Relaxed structures from a DFT study of interstitial H in amorphous In-Ga oxide (In:Ga = 3:1)

They can include metastable forms and reference structures, such as a clean host or a free molecule. Learned potentials proposed many of the starting structures, and made any amorphous part.

A periodic cell (Ga18In54O108), relaxed in r2SCAN:
180
Lattice="13.2629 0 0 0 13.2629 0 0 0 13.2629" pbc="T T T"
O 8.541 6.065 0.019
In 1.182 6.568 0.05
O 4.4 10.147 0.22
O 1.47 1.419 0.251
Ga 7.298 1.682 0.376
O 5.078 7.585 0.397
O 10.621 8.737 0.398
O 12.67 11.202 0.722
O 4.131 12.893 0.822
O 0.704 4.496 0.86
O 0.533 8.412 0.932
O 7.73 9.146 0.943
O 9.702 11.378 0.999
In 7.36 4.83 1.139
In 11.834 4.939 1.108
In 10.362 2.166 1.339
In 2.886 11.206 1.263
In 9.156 7.6 1.449
In 4.112 6.159 1.564
In 5.675 9.258 1.644
O 6.457 11.533 1.601
O 2.852 3.06 1.709
O 5.48 4.692 1.901
In 11.301 10.106 1.891
O 2.145 6.577 1.978
O 6.663 1.53 2.116
O 8.734 3.623 2.208
O 10.646 6.248 2.152
O 11.78 3.265 2.277
In 1.718 1.355 2.433
In 8.256 10.732 2.489
In 5.484 13.129 2.527
O 1.651 12.279 2.625
O 7.856 6.403 2.744
In 1.471 4.629 2.846
In 4.58 3.095 2.905
In 0.505 7.774 2.919
O 9.686 9.182 3.013
O 3.707 10.399 3.038
O 13.065 0.843 3.115
O 4.681 7.699 3.102
O 9.894 1.337 3.196
O 11.371 11.84 3.201
O 3.682 0.838 3.327
Ga 13.135 12.308 3.37
O 12.484 9.329 3.531
O 6.728 9.436 3.544
In 9.56 5.205 3.569
O 13.196 5.881 3.555
O 3.401 4.745 3.707
In 7.955 2.292 3.773
O 1.028 2.988 4.045
Ga 10.076 12.931 3.961
In 6.551 7.264 4.061
Ga 3.523 8.775 4.125
O 8.464 12.073 4.075
In 12.115 2.365 4.215
In 3.181 12.173 4.221
O 1.717 8.754 4.3
O 5.505 12.14 4.427
O 5.809 2.567 4.459
O 11.01 4.132 4.806
In 10.771 8.807 4.771
O 8.302 4.086 4.942
Ga 5.996 10.367 4.962
O 0.434 11.717 5.035
O 5.76 5.535 5.089
O 10.046 6.787 5.053
Ga 3.933 5.382 5.311
Ga 0.275 9.802 5.285
O 10.992 0.27 5.477
O 8.294 1.26 5.537
In 12.237 5.782 5.478
O 4.49 9.476 5.543
O 12.782 7.794 5.701
O 3.425 7.084 5.771
In 7.089 12.874 5.874
O 6.907 7.84 6.011
O 2.708 1.459 6.068
In 1.442 3.158 6.141
Ga 6.925 4.581 6.099
O 11.83 10.25 6.111
In 4.735 2.06 6.164
O 2.896 11.925 6.155
O 12.668 2.496 6.295
O 9.418 9.254 6.334
O 3.577 3.986 6.485
O 6.933 10.795 6.463
In 9.829 4.073 6.572
O 0.931 5.268 6.55
In 1.451 7.427 6.555
In 8.784 7.246 6.732
In 12.326 12.311 6.673
O 1.35 9.499 6.84
Ga 9.72 0.804 6.855
O 5.49 0.358 6.979
In 5.072 7.902 7.008
Ga 2.362 0.094 7.185
Ga 8.636 10.697 7.217
O 8.749 12.542 7.218
O 6.245 3.304 7.259
O 8.175 5.285 7.301
O 11.189 5.434 7.296
In 2.964 10.479 7.632
O 0.617 0.14 7.817
O 9.411 2.459 7.751
In 11.319 9.395 8.011
O 11.189 0.37 8.074
O 5.217 6.127 8.056
In 12.519 2.008 8.323
O 4.572 9.435 8.335
O 1.148 3.106 8.355
In 4.554 4.138 8.407
Ga 1.254 5.131 8.511
O 1.938 6.932 8.521
O 9.923 7.609 8.47
O 12.347 11.205 8.606
O 3.091 12.447 8.656
O 4.004 2.062 8.837
O 12.537 7.914 8.763
O 9.61 10.456 8.779
In 7.66 2.998 8.897
Ga 11.488 6.365 8.861
In 4.982 0.111 9.009
O 7.039 8.522 9.146
O 6.398 11.777 9.281
O 12.918 5.179 9.358
Ga 5.98 10.001 9.47
O 1.791 10.312 9.585
In 0.708 12.185 9.632
O 2.871 4.625 9.661
In 10.716 12.134 9.69
O 6.587 1.377 9.825
Ga 8.697 8.002 9.806
In 6.111 6.396 9.887
In 2.348 2.529 10.036
O 5.975 4.17 10.008
In 1.044 8.208 9.973
O 9.426 0.411 10.336
O 8.054 6.313 10.277
O 12.009 2.442 10.364
O 8.841 3.393 10.545
O 10.872 6.076 10.641
O 1.657 0.633 10.688
In 7.586 12.921 10.703
O 4.46 6.889 11.013
In 3.232 10.738 11.04
O 12.5 12.751 11.026
Ga 3.047 5.735 11.138
O 5.071 9.695 11.05
O 1.376 6.481 11.241
O 4.333 12.531 11.201
In 12.489 4.56 11.264
O 9.432 8.542 11.328
O 12.868 9.037 11.285
In 10.146 2.027 11.431
In 5.658 2.582 11.393
O 10.313 11.222 11.526
O 0.999 3.338 11.635
In 9.189 5.143 11.566
In 13.26 1.344 11.874
O 3.622 2.427 11.909
In 11.318 7.823 11.914
O 2.496 8.868 11.893
O 7.367 11.23 11.867
Ga 4.319 8.398 12.191
In 3.01 0.413 12.42
O 6.386 0.638 12.419
O 10.828 3.886 12.611
In 8.943 10.106 12.631
O 1.982 11.566 12.63
O 12.402 6.198 12.79
In 0.589 9.948 12.808
O 3.081 5.131 12.917
In 5.673 11.833 12.853
In 11.235 12.323 12.943
O 6.818 3.343 12.962
O 11.555 1.111 13.069
O 9.03 1.427 13.231
Ga 2.137 3.422 13.212
